Relaxed structures: P21/c MoO2(10-1) on R-3m KNdS2(10-14)

4 cells of MoO2(10-1) on 3 of KNdS2(10-14), with [010] along [3-2-1-1]; the film is strained by +3.1% and −2.2% in the plane and −0.5% along its normal. The learned potential PET-MAD placed the film on the substrate, for up to three pairs of terminations. DFT then relaxed up to 6 Å on each side of the interface, with the rest of the substrate held and the rest of the film rigid, and the same atoms of each slab alone.

The interface (18 K, 40 Mo, 18 Nd, 80 O and 36 S atoms), relaxed in r2SCAN+rVV10:
192
Lattice="4.1721 8.7373 0 -8.3442 8.7373 0 0 0 43.2" pbc="T T F"
S 0.002 1.05 6.526
S -4.17 9.787 6.526
S 0.002 9.787 6.526
K -6.254 7.376 6.584
K -2.082 7.376 6.584
K 2.09 7.376 6.584
Nd -2.087 2.894 6.784
S -4.171 4.919 6.824
S 0.001 4.919 6.824
Nd -6.259 11.632 6.784
Nd -2.087 11.632 6.784
S -4.171 13.656 6.824
S -2.087 3.065 9.595
S -6.259 11.803 9.595
S -2.087 11.803 9.595
K -0.001 0.676 9.709
Nd -4.174 5.086 9.695
Nd -0.002 5.086 9.695
K -4.173 9.413 9.709
K -0.001 9.413 9.709
Nd -4.174 13.823 9.695
S -6.262 7.044 9.853
S -2.09 7.044 9.853
S 2.082 7.044 9.853
S -4.172 5.183 12.629
S 0 5.183 12.629
S -4.172 13.92 12.629
K -2.086 2.761 12.786
Nd -6.258 7.129 12.786
Nd -2.086 7.129 12.786
Nd 2.086 7.129 12.786
K -6.258 11.498 12.786
K -2.086 11.498 12.786
S 0 0.339 12.943
S -4.172 9.076 12.943
S 0 9.076 12.943
S -6.258 7.175 15.643
S -2.086 7.175 15.643
S 2.086 7.175 15.643
Nd 0 0.384 15.8
K -4.172 4.753 15.8
K 0 4.753 15.8
Nd -4.172 9.122 15.8
Nd 0 9.122 15.8
K -4.172 13.49 15.8
S -2.086 2.331 15.957
S -6.258 11.068 15.957
S -2.086 11.068 15.957
S 0.021 0.449 18.65
K 2.106 6.768 18.717
S -4.217 9.136 18.667
S 0.002 9.138 18.667
Nd -2.095 2.389 18.839
K -2.132 6.75 18.79
Nd -6.264 11.124 18.804
Nd -2.094 11.06 18.803
K -6.251 6.713 18.858
S -4.158 13.036 18.891
S -0.003 4.39 19.026
S -0.042 13.013 19.178
S -1.96 2.54 21.562
S -2.276 10.899 21.592
S 2.156 6.381 21.692
S -6.26 11.257 21.705
Nd -4.155 13.238 21.705
Nd 0.163 4.4 21.839
K -8.279 8.777 21.856
K -4.408 8.736 21.984
S -1.936 14.866 22.017
Nd -0.256 12.666 22.06
K 0.198 8.803 22.194
S -2.353 5.488 23.363
O -4.414 13.078 24.138
O -0.89 1.122 24.186
O 0.993 5.266 24.196
O -6.529 8.737 24.162
O 0.68 10.917 24.154
O -1.732 12.331 24.259
O -0.786 7.577 24.549
O -3.753 8.308 24.548
Mo -2.557 6.858 25.206
Mo -5.862 13.46 25.423
Mo -0.198 6.05 25.506
Mo -5.373 8.168 25.515
Mo -7.969 9.131 25.484
Mo -0.625 11.31 25.501
Mo 1.965 10.273 25.562
Mo -3.222 12.466 25.564
O -4.448 6.507 26.164
O -2.408 10.805 26.249
O 2.802 8.674 26.331
O -5.045 11.922 26.292
O 0.803 4.365 26.424
O -1.83 5.455 26.449
O -7.173 7.572 26.364
O 0.198 9.716 26.351
O -7.336 10.367 26.697
O -0.021 12.533 26.71
O -5.274 14.71 26.651
O -1.586 2.822 26.78
O -2.147 8.059 26.783
O -2.643 13.72 26.812
O 0.5 7.11 26.92
O -4.798 9.316 26.889
Mo 0.304 3.125 27.82
Mo -4.915 5.332 27.776
Mo 2.352 7.441 27.831
Mo -2.852 9.594 27.803
Mo -2.65 4.302 27.906
Mo -0.598 8.596 27.909
Mo -5.793 10.813 27.928
Mo -3.731 15.186 27.898
O -5.988 6.779 28.75
O -0.782 4.573 28.8
O 1.312 8.921 28.786
O -3.902 11.126 28.756
O -3.394 5.812 28.94
O -1.312 10.142 28.932
O -6.515 12.327 28.977
O -4.434 16.697 28.952
O -0.505 1.928 29.123
O -1.519 12.877 29.13
O 1.597 6.294 29.158
O -3.621 8.506 29.167
O -1.135 7.338 29.312
O -6.354 9.524 29.297
O 0.957 11.701 29.274
O -4.266 13.876 29.282
Mo -0.052 5.8 30.168
Mo -5.267 7.984 30.168
Mo 2.034 10.169 30.168
Mo -3.181 12.353 30.168
Mo 0.19 0.541 30.351
Mo 2.276 4.909 30.351
Mo -2.939 7.094 30.351
Mo -0.853 11.462 30.351
O -1.85 5.579 31.228
O -7.065 7.763 31.228
O 0.236 9.947 31.228
O -4.979 12.132 31.228
O 0.646 4.426 31.406
O -4.569 6.61 31.406
O 2.732 8.794 31.406
O -2.483 10.979 31.406
O -1.652 2.744 31.557
O 0.434 7.113 31.557
O -4.781 9.297 31.557
O -2.695 13.666 31.557
O -2.209 8.338 31.726
O -7.424 10.522 31.726
O -0.123 12.707 31.726
O -5.338 14.891 31.726
Mo -2.408 4.265 32.591
Mo -0.322 8.633 32.591
Mo -5.537 10.818 32.591
Mo -3.451 15.186 32.591
Mo -0.133 3.235 32.714
Mo 1.953 7.604 32.714
Mo -3.262 9.788 32.714
Mo -1.176 14.157 32.714
O -3.424 5.709 33.686
O -1.338 10.078 33.686
O -6.553 12.262 33.686
O -4.467 16.631 33.686
O -0.89 4.729 33.815
O -6.105 6.913 33.815
O 1.196 9.097 33.815
O -4.019 11.282 33.815
O -1.085 7.471 34.04
O -6.3 9.656 34.04
O 1.001 11.84 34.04
O -4.214 14.024 34.04
O -0.626 1.999 34.234
O 1.46 6.368 34.234
O -3.755 8.552 34.234
O -1.669 12.921 34.234
Mo -2.824 6.938 34.972
Mo -8.039 9.122 34.972
Mo -0.737 11.306 34.972
Mo -5.953 13.491 34.972
Mo -0.398 5.972 35.127
Mo -5.613 8.156 35.127
Mo 1.688 10.341 35.127
Mo -3.527 12.525 35.127
O 0.807 4.808 36.07
O -4.408 6.992 36.07
O 2.893 9.176 36.07
O -2.322 11.361 36.07
O -1.661 6.503 36.432
O -6.877 8.687 36.432
O 0.425 10.871 36.432
O -4.791 13.056 36.432

The strained slab of P21/c MoO2(10-1) alone (40 Mo and 80 O atoms), relaxed in r2SCAN+rVV10:
120
Lattice="4.1721 8.7373 0 -8.3442 8.7373 0 0 0 25.6" pbc="T T F"
O -1.421 6.358 6.647
O -6.635 8.543 6.647
O 0.665 10.726 6.647
O -4.55 12.91 6.647
O -0.665 1.78 7.104
O 1.421 6.148 7.104
O -3.794 8.332 7.104
O -1.708 12.701 7.104
Mo -2.673 7.011 7.872
Mo -7.888 9.195 7.872
Mo -0.587 11.379 7.872
Mo -5.802 13.564 7.872
Mo -0.211 6.048 8.101
Mo -5.426 8.233 8.101
Mo 1.875 10.417 8.101
Mo -3.34 12.601 8.101
O 0.699 4.432 8.795
O -4.516 6.616 8.795
O 2.785 8.8 8.795
O -2.43 10.985 8.795
O -1.99 5.515 9.01
O -7.205 7.7 9.01
O 0.096 9.884 9.01
O -5.119 12.068 9.01
O -2.187 8.211 9.282
O -7.402 10.396 9.282
O -0.101 12.58 9.282
O -5.316 14.764 9.282
O -1.712 2.898 9.412
O 0.374 7.267 9.412
O -4.841 9.451 9.412
O -2.755 13.82 9.412
Mo 0.199 3.183 10.338
Mo -5.016 5.367 10.337
Mo 2.285 7.552 10.337
Mo -2.93 9.736 10.338
Mo -2.752 4.367 10.458
Mo -0.666 8.736 10.458
Mo -5.881 10.92 10.458
Mo -3.795 15.289 10.458
O -0.848 4.664 11.315
O -6.064 6.849 11.315
O 1.238 9.033 11.315
O -3.978 11.218 11.315
O 1.721 3.698 11.502
O -3.495 5.883 11.501
O 3.807 8.067 11.501
O -1.408 10.252 11.502
O -0.567 2.041 11.685
O 1.519 6.409 11.684
O -3.696 8.594 11.684
O -1.61 12.962 11.684
O -1.216 7.431 11.857
O -6.431 9.616 11.857
O 0.87 11.8 11.857
O -4.345 13.984 11.857
Mo -0.133 5.896 12.708
Mo -5.348 8.081 12.708
Mo 1.953 10.265 12.708
Mo -3.262 12.449 12.708
Mo 0.109 0.637 12.89
Mo 2.195 5.006 12.89
Mo -3.02 7.19 12.89
Mo -0.934 11.559 12.89
O -1.931 5.675 13.767
O -7.146 7.859 13.767
O 0.155 10.044 13.767
O -5.06 12.228 13.767
O 0.565 4.522 13.946
O -4.65 6.706 13.946
O 2.651 8.891 13.946
O -2.564 11.075 13.946
O -1.733 2.841 14.097
O 0.353 7.209 14.097
O -4.862 9.393 14.097
O -2.776 13.762 14.097
O 0.839 1.881 14.266
O 2.925 6.25 14.266
O -2.29 8.434 14.266
O -0.204 12.803 14.266
Mo -2.489 4.361 15.13
Mo -0.403 8.73 15.13
Mo -5.618 10.914 15.13
Mo -3.532 15.283 15.13
Mo -0.214 3.332 15.254
Mo 1.872 7.7 15.254
Mo -3.343 9.884 15.254
Mo -1.257 14.253 15.254
O 1.71 3.621 16.225
O -3.505 5.806 16.225
O 3.796 7.99 16.225
O -1.419 10.174 16.225
O -0.971 4.825 16.355
O -6.186 7.009 16.355
O 1.115 9.194 16.355
O -4.1 11.378 16.355
O -1.166 7.568 16.58
O -6.381 9.752 16.58
O 0.92 11.936 16.58
O -4.295 14.121 16.58
O -0.707 2.095 16.774
O 1.379 6.464 16.774
O -3.836 8.649 16.774
O -1.75 13.017 16.774
Mo 0.225 0.481 17.512
Mo 2.311 4.849 17.512
Mo -2.904 7.034 17.512
Mo -0.818 11.402 17.512
Mo -0.479 6.068 17.666
Mo -5.694 8.253 17.666
Mo 1.607 10.437 17.666
Mo -3.608 12.621 17.666
O 0.726 4.904 18.61
O -4.489 7.088 18.61
O 2.812 9.273 18.61
O -2.403 11.457 18.61
O -1.742 6.599 18.971
O -6.958 8.784 18.971
O 0.344 10.968 18.971
O -4.872 13.152 18.971
